Relaxed structures: P-421c Pd4Se(001) on Fm-3m LaS(100)

5 cells of Pd4Se(001) on 8 of LaS(100), with [120] along [001]; the film is strained by −0.2% and −0.2% in the plane and +0.4% along its normal. The learned potential PET-MAD placed the film on the substrate, for up to three pairs of terminations. DFT then relaxed up to 6 Å on each side of the interface, with the rest of the substrate held and the rest of the film rigid, and the same atoms of each slab alone.

The interface (32 La, 100 Pd, 32 S and 25 Se atoms), relaxed in r2SCAN+rVV10:
189
Lattice="8.2953 8.2953 0 -8.2953 8.2953 0 0 0 38.4" pbc="T T F"
S -0.001 0.006 6.944
S -4.149 4.153 6.944
S -0.001 4.153 6.944
S 4.146 4.153 6.944
S -4.149 8.301 6.944
S -0.001 8.301 6.944
S 4.146 8.301 6.944
S -0.001 12.449 6.944
La -2.076 2.08 7.191
La 2.072 2.08 7.191
La -6.224 6.227 7.191
La -2.076 6.227 7.191
La 2.072 6.227 7.191
La 6.219 6.227 7.191
La -2.076 10.375 7.191
La 2.072 10.375 7.191
La 0 0.004 9.989
S -2.076 2.078 9.998
S 2.072 2.078 9.998
La -4.148 4.152 9.989
La 0 4.152 9.989
La 4.148 4.152 9.989
S -6.223 6.226 9.998
S -2.076 6.226 9.998
S 2.072 6.226 9.998
S 6.22 6.226 9.998
La -4.148 8.3 9.989
La 0 8.3 9.989
La 4.148 8.3 9.989
S -2.076 10.374 9.998
S 2.072 10.374 9.998
La 0 12.447 9.989
La 2.072 14.5 12.849
La 2.074 2.092 12.894
La -2.087 6.205 12.857
La 2.067 6.226 12.898
La 6.21 6.213 12.901
La -2.099 10.403 12.893
La 2.065 10.371 12.86
La 6.211 10.357 12.91
S 4.127 4.166 12.954
S -8.291 8.293 13.048
S -4.154 8.3 13.011
S -0.031 8.304 13.014
S 4.139 8.293 13.025
S -0.012 12.442 12.965
S 4.149 12.423 13.011
S -0.01 4.143 13.063
S 2.078 10.397 15.64
S 2.033 14.405 15.622
S 6.13 6.13 15.71
S -2.16 6.182 15.691
S -2.154 10.509 15.729
S 2.051 6.227 15.754
S 6.22 10.321 15.789
S -6.147 10.431 15.765
La -4.146 8.282 16.124
La -0.15 8.31 16.104
La -8.175 8.27 16.189
La 0 4.128 16.298
La -4.113 4.114 16.482
La 4.096 8.281 16.575
La -0.059 12.418 16.738
La 4.027 4.234 16.889
Pd 1.584 9.876 17.842
Pd -1.298 5.949 17.947
Pd -5.919 6.583 17.875
Pd 6.633 6.76 17.916
Pd -2.619 9.912 18.014
Pd 0.845 2.348 18.124
Pd 1.579 6.787 18.058
Pd 6.474 9.674 18.137
Pd -5.295 9.204 18.519
Pd 2.665 12.219 18.687
Pd -0.558 8.369 18.939
Pd -2.72 3.815 19.028
Pd -2.443 12.694 19.013
Pd 4.113 6.888 19.098
Pd -3.363 7.276 19.051
Pd 0.325 13.587 19.229
Pd -7.824 8.161 19.27
Pd 3.922 9.766 19.258
Pd 2.1 4.427 19.377
Pd -0.515 10.993 19.39
Se -0.422 4.525 19.809
Se -4.201 11.101 19.768
Se 6.354 7.969 20.015
Se -5.238 6.112 20.146
Se 1.525 9.471 20.193
Pd 0.444 2.331 20.812
Pd 1.917 7.158 20.777
Pd -2.77 9.224 20.789
Pd -0.881 6.691 20.936
Pd 6.003 10.121 21.047
Pd 4.179 5.054 21.105
Pd -5.564 8.387 21.075
Pd 3.88 12.246 21.101
Pd -1.456 14.099 21.122
Pd 1.246 11.761 21.211
Pd -1.675 4.309 22.028
Pd 1.247 4.765 22.045
Pd -3.589 6.44 22.045
Pd -0.122 9.326 22.031
Pd -2.004 11.503 21.963
Pd 4.828 7.644 22.052
Pd 7.944 8.158 22.061
Pd 3.05 9.69 22.137
Pd -5.089 10.936 22.05
Pd 1.478 14.335 22.058
Se 3.033 6.192 22.94
Se -1.888 7.907 22.908
Se -6.876 9.529 22.935
Se -0.258 12.828 22.949
Se 4.826 11.186 23.024
Pd -0.02 2.998 23.822
Pd -0.42 6.104 23.823
Pd -5.397 7.763 23.823
Pd 1.639 7.975 23.822
Pd 6.216 9.422 23.823
Pd -3.338 9.634 23.822
Pd 1.239 11.081 23.823
Pd -3.738 12.74 23.823
Pd 3.299 12.952 23.822
Pd -1.679 14.611 23.822
Pd -2.45 4.001 24.903
Pd 2.002 5.092 24.906
Pd -2.975 6.751 24.906
Pd 4.187 7.319 24.903
Pd -7.953 8.41 24.906
Pd -0.79 8.978 24.903
Pd 3.661 10.069 24.906
Pd -5.768 10.637 24.903
Pd -1.316 11.728 24.906
Pd 0.869 13.956 24.903
Se -0.226 4.55 25.788
Se -5.203 6.209 25.788
Se 6.411 7.868 25.788
Se 1.433 9.527 25.788
Se -3.544 11.186 25.788
Pd 0.314 2.318 26.669
Pd 4.215 5.122 26.672
Pd -0.762 6.78 26.672
Pd 1.973 7.295 26.669
Pd -5.739 8.44 26.672
Pd -3.004 8.954 26.669
Pd 5.875 10.099 26.672
Pd 0.897 11.758 26.672
Pd 3.632 12.272 26.669
Pd -1.345 13.931 26.669
Pd -1.74 4.35 27.722
Pd 1.29 4.744 27.719
Pd -3.687 6.403 27.719
Pd 4.896 7.668 27.722
Pd 7.927 8.062 27.719
Pd -0.081 9.327 27.722
Pd 2.949 9.721 27.719
Pd -5.058 10.986 27.722
Pd -2.028 11.38 27.719
Pd 1.578 14.304 27.722
Se 3.09 6.211 28.602
Se -1.888 7.87 28.602
Se -6.865 9.53 28.602
Se 4.749 11.188 28.602
Se -0.228 12.848 28.602
Pd 0.022 2.962 29.609
Pd -0.469 6.141 29.602
Pd -5.446 7.801 29.602
Pd 1.681 7.939 29.609
Pd 6.167 9.46 29.602
Pd -3.296 9.598 29.609
Pd 1.19 11.119 29.602
Pd -3.787 12.778 29.602
Pd 3.34 12.916 29.609
Pd -1.637 14.576 29.609
Pd -2.382 4.063 30.446
Pd 1.932 5.039 30.442
Pd -3.045 6.698 30.442
Pd 4.254 7.381 30.446
Pd -8.022 8.357 30.442
Pd -0.723 9.04 30.446
Pd 3.591 10.016 30.442
Pd -5.7 10.699 30.446
Pd -1.386 11.675 30.442
Pd 0.936 14.017 30.446
Se -0.226 4.554 31.468
Se -5.204 6.213 31.468
Se 6.41 7.872 31.468
Se 1.433 9.531 31.468
Se -3.545 11.19 31.468

The strained slab of P-421c Pd4Se(001) alone (100 Pd and 25 Se atoms), relaxed in r2SCAN+rVV10:
125
Lattice="8.2953 8.2953 0 -8.2953 8.2953 0 0 0 26.88" pbc="T T F"
Pd 0.037 2.832 6.856
Pd 4.47 4.555 6.86
Pd -0.507 6.212 6.859
Pd 1.695 7.798 6.858
Pd -5.484 7.866 6.858
Pd -3.284 9.455 6.859
Pd 6.133 9.536 6.859
Pd 1.153 11.191 6.861
Pd 3.353 12.781 6.857
Pd -1.624 14.437 6.857
Pd -2.454 3.92 7.746
Pd 1.98 5.112 7.743
Pd -2.997 6.772 7.745
Pd 4.184 7.239 7.747
Pd -7.971 8.439 7.742
Pd -0.794 8.898 7.745
Pd 3.642 10.094 7.742
Pd -5.773 10.552 7.744
Pd -1.338 11.752 7.744
Pd 0.863 13.875 7.748
Se -0.238 4.519 8.537
Se -5.215 6.175 8.537
Se 6.402 7.837 8.531
Se 1.425 9.493 8.533
Se -3.556 11.152 8.532
Pd 0.317 2.27 9.539
Pd 4.184 5.106 9.539
Pd -0.791 6.767 9.54
Pd 1.977 7.244 9.539
Pd -5.768 8.423 9.539
Pd -3 8.904 9.539
Pd 5.845 10.084 9.54
Pd 0.867 11.742 9.54
Pd 3.635 12.223 9.539
Pd -1.344 13.883 9.539
Pd -1.758 4.316 10.585
Pd 1.281 4.718 10.584
Pd -3.696 6.377 10.584
Pd 4.881 7.634 10.584
Pd 7.917 8.037 10.582
Pd -0.097 9.293 10.584
Pd 2.94 9.694 10.582
Pd -5.075 10.951 10.583
Pd -2.038 11.354 10.582
Pd 1.56 14.27 10.586
Se 3.08 6.174 11.48
Se -1.897 7.833 11.481
Se -6.875 9.491 11.479
Se 4.738 11.15 11.48
Se -0.24 12.809 11.48
Pd -0.035 2.964 12.346
Pd -0.436 6.07 12.347
Pd -5.413 7.729 12.347
Pd 1.624 7.941 12.346
Pd 6.2 9.388 12.347
Pd -3.354 9.6 12.346
Pd 1.223 11.047 12.347
Pd -3.754 12.706 12.347
Pd 3.283 12.919 12.346
Pd -1.694 14.578 12.346
Pd -2.465 3.967 13.428
Pd 1.986 5.058 13.43
Pd -2.991 6.717 13.43
Pd 4.171 7.286 13.428
Pd -7.968 8.377 13.43
Pd -0.806 8.945 13.428
Pd 3.645 10.036 13.43
Pd -5.783 10.604 13.428
Pd -1.332 11.695 13.43
Pd 0.853 13.922 13.428
Se -0.241 4.516 14.312
Se -5.219 6.175 14.312
Se 6.395 7.834 14.312
Se 1.418 9.493 14.312
Se -3.559 11.152 14.312
Pd 0.298 2.284 15.193
Pd 4.2 5.088 15.196
Pd -0.778 6.747 15.196
Pd 1.957 7.261 15.193
Pd -5.755 8.406 15.196
Pd -3.02 8.92 15.193
Pd 5.859 10.065 15.196
Pd 0.882 11.724 15.196
Pd 3.617 12.239 15.193
Pd -1.361 13.897 15.193
Pd -1.756 4.316 16.246
Pd 1.275 4.711 16.243
Pd -3.703 6.37 16.243
Pd 4.88 7.634 16.246
Pd 7.911 8.029 16.243
Pd -0.097 9.293 16.246
Pd 2.934 9.688 16.243
Pd -5.074 10.953 16.246
Pd -2.043 11.347 16.243
Pd 1.562 14.271 16.246
Se 3.074 6.178 17.126
Se -1.903 7.837 17.126
Se -6.881 9.496 17.126
Se 4.733 11.155 17.126
Se -0.244 12.814 17.126
Pd 0.006 2.928 18.133
Pd -0.485 6.108 18.126
Pd -5.462 7.767 18.126
Pd 1.665 7.906 18.133
Pd 6.151 9.426 18.126
Pd -3.312 9.565 18.133
Pd 1.174 11.085 18.126
Pd -3.803 12.744 18.126
Pd 3.324 12.883 18.133
Pd -1.653 14.542 18.133
Pd -2.398 4.029 18.97
Pd 1.916 5.005 18.966
Pd -3.061 6.664 18.966
Pd 4.238 7.347 18.97
Pd -8.038 8.323 18.966
Pd -0.739 9.006 18.97
Pd 3.575 9.982 18.966
Pd -5.716 10.665 18.97
Pd -1.402 11.641 18.966
Pd 0.92 13.984 18.97
Se -0.242 4.52 19.993
Se -5.22 6.179 19.993
Se 6.394 7.838 19.993
Se 1.417 9.497 19.993
Se -3.56 11.156 19.993

The interface (32 La, 100 Pd, 32 S and 25 Se atoms), relaxed in r2SCAN+rVV10:
189
Lattice="8.2953 8.2953 0 -8.2953 8.2953 0 0 0 38.4" pbc="T T F"
S -0.001 0.006 7.156
S -4.149 4.153 7.156
S -0.001 4.153 7.156
S 4.146 4.153 7.156
S -4.149 8.301 7.156
S -0.001 8.301 7.156
S 4.146 8.301 7.156
S -0.001 12.449 7.156
La -2.076 2.08 7.403
La 2.072 2.08 7.403
La -6.224 6.227 7.403
La -2.076 6.227 7.403
La 2.072 6.227 7.403
La 6.219 6.227 7.403
La -2.076 10.375 7.403
La 2.072 10.375 7.403
La 0 0.004 10.201
S -2.076 2.078 10.21
S 2.072 2.078 10.21
La -4.148 4.152 10.201
La 0 4.152 10.201
La 4.148 4.152 10.201
S -6.223 6.226 10.21
S -2.076 6.226 10.21
S 2.072 6.226 10.21
S 6.22 6.226 10.21
La -4.148 8.3 10.201
La 0 8.3 10.201
La 4.148 8.3 10.201
S -2.076 10.374 10.21
S 2.072 10.374 10.21
La 0 12.447 10.201
La 2.05 2.073 13.076
La -6.22 6.221 13.106
La -2.089 6.241 13.113
La 2.061 6.249 13.114
La 6.188 6.228 13.071
S 4.136 8.302 13.135
La -2.103 10.377 13.106
La 2.08 10.366 13.08
La 6.216 10.354 13.095
S -0.018 4.165 13.248
S -4.166 8.302 13.246
S -0.016 8.316 13.247
S -0.015 12.447 13.243
S -0.014 16.571 13.232
S 4.113 4.15 13.26
S -4.14 4.15 13.257
S 1.953 2.055 15.861
S 6.147 6.236 15.851
S 6.214 10.277 15.916
S 2.046 10.387 15.875
S -6.239 6.238 15.958
S -2.086 6.261 15.974
S 2.056 6.331 15.957
S -2.112 10.348 15.96
La -0.034 12.492 16.349
La -4.08 4.082 16.407
La 4.03 4.142 16.462
La 0.031 8.344 16.502
La 8.198 8.284 16.491
La -0.005 4.157 16.591
La -4.256 8.341 16.775
La 4.193 8.221 17.381
Pd 5.87 5.963 18.163
Pd 2.651 10.417 18.154
Pd -2.057 11.178 18.234
Pd 2.31 13.694 18.218
Pd -3.3 6.211 18.338
Pd -4.646 10.418 18.582
Pd 1.616 3.94 18.796
Pd -1.419 4.235 18.843
Pd 0.148 15.234 18.772
Pd 0.09 9.619 18.911
Se 3.277 5.777 19.12
Se -6.676 9.004 19.092
Se 5.188 10.693 19.086
Se -1.245 7.491 19.183
Se 0.185 12.369 19.273
Pd 6.37 8.548 19.639
Pd 2.156 7.91 19.829
Pd -5.086 7.379 20.127
Pd 3.911 12.604 20.076
Pd 0.049 2.248 20.177
Pd 0.213 5.875 20.243
Pd -2.857 9.111 20.169
Pd -3.537 12.319 20.174
Pd -1.386 13.843 20.512
Pd 1.806 11.018 20.554
Pd -2.542 6.332 21.134
Pd 4.515 6.839 21.072
Pd 4.111 9.652 21.098
Pd -5.467 10.135 21.215
Pd -1.015 11.173 21.219
Pd 1.327 13.649 21.228
Pd -7.688 8.029 21.294
Pd -2.103 3.466 21.39
Pd 2.375 4.664 21.382
Pd -0.332 8.45 21.377
Se 0.13 4.071 22.09
Se -4.739 5.797 22.095
Se 6.703 7.397 22.131
Se 1.884 9.109 22.138
Se -3.251 10.705 22.105
Pd 0.654 1.889 23.038
Pd 4.632 4.668 23.018
Pd 2.371 6.876 22.972
Pd -5.395 7.973 23.004
Pd -2.657 8.493 23.014
Pd 6.21 9.599 23.013
Pd 3.921 11.826 22.988
Pd -0.386 6.274 23.052
Pd 1.196 11.303 23.117
Pd -0.932 13.482 23.107
Pd -1.418 3.894 24.098
Pd 1.686 4.293 24.093
Pd -3.291 5.952 24.093
Pd 5.218 7.213 24.098
Pd 0.241 8.871 24.098
Pd 3.345 9.27 24.093
Pd -4.737 10.531 24.098
Pd -1.632 10.929 24.093
Pd 1.9 13.849 24.098
Pd 0.027 15.906 24.093
Se 3.453 5.75 24.979
Se -1.524 7.409 24.979
Se -6.502 9.068 24.979
Se 5.112 10.727 24.979
Se 0.135 12.386 24.979
Pd 0.338 2.542 25.864
Pd -0.063 5.648 25.865
Pd -5.04 7.307 25.865
Pd 1.997 7.519 25.864
Pd 6.574 8.966 25.865
Pd -2.98 9.178 25.864
Pd 1.596 10.625 25.865
Pd -3.381 12.284 25.865
Pd 3.656 12.496 25.864
Pd -1.321 14.155 25.864
Pd -2.078 3.55 26.905
Pd 2.346 4.63 26.905
Pd -2.631 6.289 26.905
Pd 4.559 6.868 26.905
Pd -7.609 7.948 26.905
Pd -0.419 8.527 26.905
Pd 4.005 9.607 26.905
Pd -5.396 10.186 26.905
Pd -0.972 11.266 26.905
Pd 1.241 13.504 26.905
Se 0.134 4.096 27.863
Se -4.844 5.755 27.863
Se 6.77 7.414 27.863
Se 1.793 9.073 27.863
Se -3.185 10.732 27.863
Pd 0.709 1.882 28.666
Pd 4.533 4.647 28.673
Pd -0.444 6.306 28.673
Pd 2.368 6.859 28.666
Pd -5.422 7.965 28.673
Pd -2.609 8.518 28.666
Pd 6.192 9.625 28.673
Pd 1.215 11.284 28.673
Pd 4.027 11.836 28.666
Pd -0.95 13.496 28.666
Pd -1.578 3.829 29.74
Pd 1.835 4.363 29.742
Pd -3.142 6.022 29.742
Pd 5.058 7.147 29.74
Pd 0.081 8.806 29.74
Pd 3.494 9.34 29.742
Pd -4.896 10.465 29.74
Pd -1.483 10.999 29.742
Pd 1.74 13.784 29.74
Pd 0.176 15.976 29.742
Se 3.452 5.752 30.927
Se -1.525 7.411 30.927
Se -6.502 9.07 30.927
Se 5.111 10.729 30.927
Se 0.134 12.388 30.927
Pd 0.257 2.624 31.254
Pd -0.003 5.554 31.264
Pd -4.98 7.213 31.264
Pd 1.916 7.601 31.254
Pd 6.633 8.872 31.264
Pd -3.061 9.26 31.254
Pd 1.656 10.531 31.264
Pd -3.321 12.19 31.264
Pd 3.575 12.578 31.254
Pd -1.402 14.237 31.254

The strained slab of P-421c Pd4Se(001) alone (100 Pd and 25 Se atoms), relaxed in r2SCAN+rVV10:
125
Lattice="8.2953 8.2953 0 -8.2953 8.2953 0 0 0 26.88" pbc="T T F"
Se 0.724 11.477 6.866
Se -1.167 6.949 7.187
Pd 2.894 9.999 7.287
Pd -1.738 10.883 7.297
Pd -3.5 6.171 7.386
Se -6.558 9.191 7.361
Pd 2.152 13.478 7.474
Pd 2.204 3.889 7.61
Pd -1.611 4.144 7.633
Pd 0.252 9.066 7.579
Pd -4.307 10.162 7.644
Se 5.274 10.428 7.559
Pd 6.023 6.458 7.684
Pd 0.363 15.452 7.715
Se 3.668 5.823 7.822
Pd -0.474 12.994 8.459
Pd -2.398 8.529 8.579
Pd 0.345 2.325 8.745
Pd 0.306 5.756 8.694
Pd 2.295 7.632 8.749
Pd -5.187 7.671 8.799
Pd 6.606 8.855 8.86
Pd 4.088 12.249 8.869
Pd -3.155 12.447 8.978
Pd 1.49 11.137 9.194
Pd 4.15 9.617 9.848
Pd -2.225 6.071 9.857
Pd 4.61 6.831 10.035
Pd -5.547 10.268 10.015
Pd -1.06 10.751 10.001
Pd -1.903 3.262 10.122
Pd 2.554 4.806 10.069
Pd -7.565 8.147 10.123
Pd -0.154 8.154 10.079
Pd 1.494 13.776 10.098
Se -4.498 5.873 10.582
Se 0.28 4.144 10.669
Se 1.915 9.203 10.743
Se 6.843 7.312 10.833
Se -3.319 10.681 10.789
Pd -0.887 13.308 11.365
Pd -2.555 8.461 11.574
Pd 2.321 6.922 11.722
Pd -5.291 7.944 11.736
Pd 3.973 11.871 11.7
Pd 0.591 1.955 11.776
Pd -0.347 6.195 11.849
Pd 6.216 9.514 11.793
Pd 1.247 11.321 11.822
Pd -3.592 12.922 11.804
Pd -1.435 3.898 12.797
Pd 1.67 4.296 12.792
Pd -3.308 5.955 12.792
Pd 5.201 7.216 12.797
Pd 0.224 8.875 12.797
Pd 3.329 9.274 12.792
Pd -4.753 10.534 12.797
Pd -1.648 10.933 12.792
Pd 1.883 13.852 12.797
Pd 0.011 15.91 12.792
Se 3.436 5.754 13.678
Se -1.541 7.413 13.678
Se -6.518 9.072 13.678
Se 5.095 10.731 13.678
Se 0.118 12.39 13.678
Pd 0.321 2.546 14.563
Pd -0.08 5.652 14.564
Pd -5.057 7.311 14.564
Pd 1.98 7.523 14.563
Pd 6.557 8.97 14.564
Pd -2.997 9.182 14.563
Pd 1.579 10.629 14.564
Pd -3.398 12.288 14.564
Pd 3.639 12.5 14.563
Pd -1.338 14.159 14.563
Pd -2.094 3.554 15.604
Pd 2.329 4.634 15.604
Pd -2.648 6.293 15.604
Pd 4.542 6.872 15.604
Pd -7.625 7.952 15.604
Pd -0.435 8.531 15.604
Pd 3.988 9.611 15.604
Pd -5.412 10.19 15.604
Pd -0.989 11.27 15.604
Pd 1.224 13.508 15.604
Se 0.117 4.099 16.562
Se -4.86 5.758 16.562
Se 6.753 7.418 16.562
Se 1.776 9.077 16.562
Se -3.201 10.736 16.562
Pd 0.692 1.886 17.365
Pd 4.516 4.651 17.372
Pd -0.461 6.31 17.372
Pd 2.352 6.863 17.365
Pd -5.438 7.969 17.372
Pd -2.626 8.522 17.365
Pd 6.175 9.628 17.372
Pd 1.198 11.287 17.372
Pd 4.011 11.84 17.365
Pd -0.967 13.499 17.365
Pd -1.595 3.833 18.439
Pd 1.818 4.367 18.441
Pd -3.159 6.026 18.441
Pd 5.042 7.151 18.439
Pd 0.065 8.81 18.439
Pd 3.477 9.344 18.441
Pd -4.913 10.469 18.439
Pd -1.5 11.003 18.441
Pd 1.724 13.787 18.439
Pd 0.159 15.98 18.441
Se 3.435 5.755 19.626
Se -1.542 7.415 19.626
Se -6.519 9.074 19.626
Se 5.094 10.733 19.626
Se 0.117 12.392 19.626
Pd 0.24 2.628 19.953
Pd -0.02 5.558 19.963
Pd -4.997 7.217 19.963
Pd 1.899 7.605 19.953
Pd 6.616 8.876 19.963
Pd -3.078 9.264 19.953
Pd 1.639 10.535 19.963
Pd -3.338 12.194 19.963
Pd 3.559 12.582 19.953
Pd -1.419 14.241 19.953

The interface (32 La, 100 Pd, 32 S and 25 Se atoms), relaxed in r2SCAN+rVV10:
189
Lattice="8.2953 8.2953 0 -8.2953 8.2953 0 0 0 38.4" pbc="T T F"
S -0.001 0.006 7.008
S -4.149 4.153 7.008
S -0.001 4.153 7.008
S 4.146 4.153 7.008
S -4.149 8.301 7.008
S -0.001 8.301 7.008
S 4.146 8.301 7.008
S -0.001 12.449 7.008
La -2.076 2.08 7.255
La 2.072 2.08 7.255
La -6.224 6.227 7.255
La -2.076 6.227 7.255
La 2.072 6.227 7.255
La 6.219 6.227 7.255
La -2.076 10.375 7.255
La 2.072 10.375 7.255
La 0 0.004 10.052
S -2.076 2.078 10.061
S 2.072 2.078 10.061
La -4.148 4.152 10.052
La 0 4.152 10.052
La 4.148 4.152 10.052
S -6.223 6.226 10.061
S -2.076 6.226 10.061
S 2.072 6.226 10.061
S 6.22 6.226 10.061
La -4.148 8.3 10.052
La 0 8.3 10.052
La 4.148 8.3 10.052
S -2.076 10.374 10.061
S 2.072 10.374 10.061
La 0 12.447 10.052
La -2.074 2.083 12.914
La -6.203 6.207 12.946
La 6.222 6.246 12.943
La -6.201 10.373 12.95
La 2.088 10.36 12.921
S -4.15 4.151 12.982
La -2.067 6.201 13.001
La 2.076 6.253 13.005
S -0.008 8.296 13.047
S 4.164 8.295 12.993
La -2.072 10.36 12.968
S 0.026 4.15 13.114
S 4.154 4.165 13.139
S -8.273 8.296 13.106
S -4.132 8.283 13.141
S -0.006 12.447 13.107
S -2.189 2.2 15.634
S 2.267 10.279 15.641
S 2.047 2.061 15.796
S -2.138 6.069 15.812
S 2.117 6.343 15.84
S 6.262 6.352 15.781
S -1.967 10.338 15.84
S 2.068 14.392 15.78
La -0.054 12.472 16.245
La 4.058 4.212 16.298
La -8.202 8.282 16.286
La -3.996 8.213 16.424
La -0.061 4.022 16.57
La 4.286 8.349 16.853
La 0.206 8.53 16.931
La 4.055 12.409 16.869
Pd -2.597 10.249 18.142
Pd -5.607 10.534 18.061
Se 6.903 9.61 18.415
Se 1.32 11.122 18.408
Se -0.077 6.132 18.494
Se -5.843 7.827 18.603
Se -2.586 12.917 18.593
Pd 3.724 6.411 19.014
Pd -3.842 6.03 19.055
Pd 2.965 9.382 19.14
Pd 1.641 4.56 19.239
Pd -1.715 7.827 19.242
Pd 5.165 11.25 19.159
Pd -0.22 12.764 19.444
Pd 0.07 16.195 19.451
Pd 5.463 8.521 20.138
Pd -4.138 8.908 20.066
Pd -4.248 11.81 20.096
Pd -1.366 5.07 20.221
Pd 1.185 7.308 20.203
Pd 2.723 12.155 20.157
Pd 0.288 9.96 20.341
Pd -0.429 2.444 20.394
Pd -6.091 6.5 20.607
Pd -2.35 14.182 20.633
Se 1.873 2.877 21.067
Se -1.984 9.501 21.084
Se -3.479 4.504 21.216
Se 3.335 7.859 21.174
Se -0.067 14.477 21.345
Pd 0.961 5.012 22.007
Pd -1.098 7.338 22.018
Pd 3.651 5.605 22.099
Pd -3.799 6.776 22.084
Pd 7.617 8.433 22.08
Pd -6.187 8.942 22.073
Pd 2.692 10.058 22.055
Pd 5.454 10.592 22.067
Pd -2.218 11.728 22.089
Pd 0.56 12.231 22.075
Pd -1.823 4.713 23.128
Pd 1.693 7.639 23.118
Pd 4.8 8.032 23.145
Pd -0.205 9.712 23.146
Pd 0.082 2.646 23.166
Pd -3.28 9.308 23.155
Pd -5.153 11.354 23.15
Pd 3.361 12.624 23.17
Pd -1.606 14.294 23.277
Pd 1.476 14.664 23.267
Se -0.066 6.178 24.026
Se -5.043 7.837 24.026
Se 6.57 9.496 24.026
Se 1.593 11.155 24.026
Se -3.384 12.814 24.026
Pd 1.395 4.417 24.912
Pd -3.582 6.076 24.912
Pd 3.455 6.288 24.911
Pd -1.522 7.947 24.911
Pd 3.055 9.394 24.912
Pd -6.499 9.606 24.911
Pd -1.923 11.053 24.912
Pd 5.114 11.265 24.911
Pd 0.137 12.925 24.911
Pd -0.264 16.03 24.912
Pd -0.634 2.314 25.993
Pd -1.16 5.064 25.995
Pd -6.137 6.723 25.995
Pd 1.025 7.292 25.993
Pd 5.477 8.383 25.995
Pd -3.952 8.951 25.993
Pd 0.499 10.041 25.995
Pd -4.478 11.701 25.995
Pd 2.684 12.269 25.993
Pd -2.293 13.928 25.993
Se 1.591 2.861 26.853
Se -3.386 4.52 26.853
Se 3.25 7.838 26.853
Se -1.727 9.498 26.853
Se -0.068 14.475 26.853
Pd 1.035 5.098 27.753
Pd 3.809 5.603 27.752
Pd -3.942 6.758 27.753
Pd -1.168 7.263 27.752
Pd 7.671 8.417 27.753
Pd -6.145 8.921 27.752
Pd 2.694 10.076 27.753
Pd 5.468 10.581 27.752
Pd -2.283 11.735 27.753
Pd 0.491 12.24 27.752
Pd 0.076 2.653 28.786
Pd -1.872 4.729 28.787
Pd 1.736 7.63 28.786
Pd 4.764 8.048 28.787
Pd -3.242 9.29 28.786
Pd -0.213 9.707 28.787
Pd -5.191 11.366 28.787
Pd 3.394 12.608 28.786
Pd -1.583 14.267 28.786
Pd 1.446 14.684 28.787
Se -0.069 6.178 29.783
Se -5.046 7.838 29.783
Se 6.567 9.497 29.783
Se 1.59 11.156 29.783
Se -3.387 12.815 29.783
Pd 1.353 4.375 30.616
Pd -3.624 6.034 30.616
Pd 3.489 6.324 30.612
Pd -1.489 7.983 30.612
Pd 3.012 9.352 30.616
Pd -6.466 9.642 30.612
Pd -1.965 11.011 30.616
Pd 5.148 11.301 30.612
Pd 0.17 12.96 30.612
Pd -0.306 15.988 30.616
Pd -0.469 2.402 31.448
Pd 1.189 7.38 31.448
Pd -3.788 9.039 31.448
Pd 2.849 12.357 31.448
Pd -2.129 14.016 31.448
Pd -1.323 4.977 31.45
Pd -6.3 6.636 31.45
Pd 5.313 8.295 31.45
Pd 0.336 9.954 31.45
Pd -4.641 11.614 31.45
